Relaxed structures: monolayer α-In2Se3 (octahedral In down) on ZrTe2

The learned potential PET-MAD placed the sheet on the contact. DFT then relaxed the sheet and the contact's outer planes.

The sheet on a slab of the contact (In2Se3Te4Zr2), relaxed in r2SCAN+rVV10:
11
Lattice="4.0278 0 0 -2.0139 3.4882 0 0 0 34.3415" pbc="T T F"
Te 0 2.325 7.141
Zr 2.014 1.163 8.899
Te 0 0 10.651
Te 0.016 2.34 13.865
Zr 2.03 1.177 15.62
Te 0.017 0.015 17.372
Se 0.036 2.354 20.537
In 0.036 0.029 21.859
Se 2.052 1.193 23.529
In 2.057 1.199 26.044
Se 0.043 2.362 27.278

The sheet on a slab of the contact (In24Se36Te52Zr26), relaxed in r2SCAN+rVV10:
138
Lattice="0 13.9528 0 -12.0835 -6.9764 0 0 0 34.9679" pbc="T T F"
Te -11.464 -4.83 7.152
Te -8.675 -2.147 7.152
Te -2.169 -0.537 7.152
Te -5.887 0.537 7.152
Te -9.605 1.61 7.152
Te -3.098 3.22 7.152
Te -6.816 4.293 7.152
Te -10.534 5.367 7.152
Te -0.31 5.903 7.152
Te -4.028 6.976 7.152
Te -7.746 8.05 7.152
Te -1.239 9.66 7.152
Te -4.957 10.733 7.152
Zr -7.126 -3.756 8.983
Zr -10.844 -2.683 8.983
Zr -4.338 -1.073 8.983
Zr -8.056 0 8.983
Zr -11.774 1.073 8.983
Zr -1.549 1.61 8.983
Zr -5.267 2.683 8.983
Zr -8.985 3.756 8.983
Zr -2.479 5.367 8.983
Zr -6.197 6.44 8.983
Zr -9.915 7.513 8.983
Zr -3.408 9.123 8.983
Zr -0.62 11.806 8.983
Te -9.295 -4.293 10.804
Te -6.506 -1.61 10.804
Te -10.225 -0.537 10.804
Te 0 0 10.804
Te -3.718 1.073 10.804
Te -7.436 2.147 10.804
Te -11.154 3.22 10.804
Te -0.929 3.757 10.804
Te -4.647 4.83 10.804
Te -8.366 5.903 10.804
Te -1.859 7.513 10.804
Te -5.577 8.586 10.804
Te -2.789 11.27 10.804
Te -11.465 -4.826 14.011
Te -8.674 -2.145 14.027
Te -2.175 -0.55 14.007
Te -5.898 0.519 14.011
Te -9.596 1.607 14.015
Te -3.101 3.205 13.987
Te -6.825 4.297 13.988
Te -10.538 5.377 14.006
Te -0.288 5.899 14.005
Te -4.018 6.981 13.984
Te -7.753 8.07 14.005
Te -1.221 9.658 14.005
Te -4.959 10.732 14.012
Zr -4.34 -1.084 15.841
Zr -11.759 1.071 15.837
Zr -1.56 1.596 15.822
Zr -5.279 2.68 15.807
Zr -8.988 3.772 15.825
Zr -2.472 5.356 15.8
Zr -6.194 6.451 15.8
Zr -9.92 7.523 15.836
Zr -3.389 9.119 15.818
Zr -0.615 11.805 15.834
Zr -7.121 -3.753 15.851
Zr -10.843 -2.69 15.851
Zr -8.058 0 15.857
Te -3.738 1.075 17.646
Te -0.948 3.739 17.644
Te -4.649 4.832 17.604
Te -8.353 5.924 17.642
Te -1.849 7.491 17.636
Te -5.551 8.581 17.642
Te -9.29 -4.295 17.681
Te -6.502 -1.608 17.686
Te -10.227 -0.543 17.684
Te -0.008 0 17.668
Te -7.442 2.17 17.653
Te -11.146 3.226 17.668
Te -2.778 11.258 17.666
Se -10.586 -5.694 21.121
Se -8.571 -2.198 21.101
Se -4.538 -2.2 21.121
Se -10.587 1.302 21.119
Se -6.524 1.291 21.146
Se -0.515 11.757 21.116
Se -2.508 1.309 21.152
Se -8.558 4.757 21.157
Se -4.536 4.781 21.213
Se -0.525 4.806 21.155
Se -6.57 8.24 21.161
Se -2.553 8.274 21.166
In -8.581 -4.521 22.436
In -10.574 -1.023 22.431
In -6.553 -1.043 22.427
In -2.521 -1.033 22.447
In -8.565 2.435 22.459
In -4.524 2.444 22.508
In -0.496 2.464 22.463
In -10.586 5.933 22.45
In -6.567 5.931 22.52
In -2.524 5.959 22.521
In -4.56 9.44 22.473
In -0.518 9.44 22.453
Se -10.575 -3.351 24.117
Se -6.567 -3.355 24.119
Se -8.565 0.12 24.113
Se -4.538 0.114 24.134
Se -0.509 0.128 24.13
Se -10.584 3.613 24.13
Se -8.584 7.109 24.142
Se -0.499 7.117 24.141
Se -2.529 10.6 24.133
Se -6.559 3.602 24.165
Se -2.512 3.616 24.167
Se -4.548 7.116 24.173
In -10.585 -3.362 26.634
In -6.552 -3.361 26.636
In -8.569 0.133 26.63
In -4.533 0.129 26.649
In -0.512 0.125 26.643
In -10.586 3.621 26.644
In -2.523 10.596 26.646
In -6.554 3.617 26.677
In -2.525 3.617 26.678
In -8.572 7.1 26.655
In -4.541 7.106 26.684
In -0.515 7.111 26.655
Se -10.588 -5.68 27.88
Se -8.569 -2.195 27.861
Se -4.543 -2.2 27.878
Se -10.574 1.294 27.877
Se -6.556 1.278 27.884
Se -2.522 1.282 27.895
Se -8.577 4.779 27.896
Se -4.54 4.778 27.916
Se -0.5 4.785 27.889
Se -6.566 8.277 27.891
Se -2.52 8.278 27.899
Se -0.512 11.757 27.887
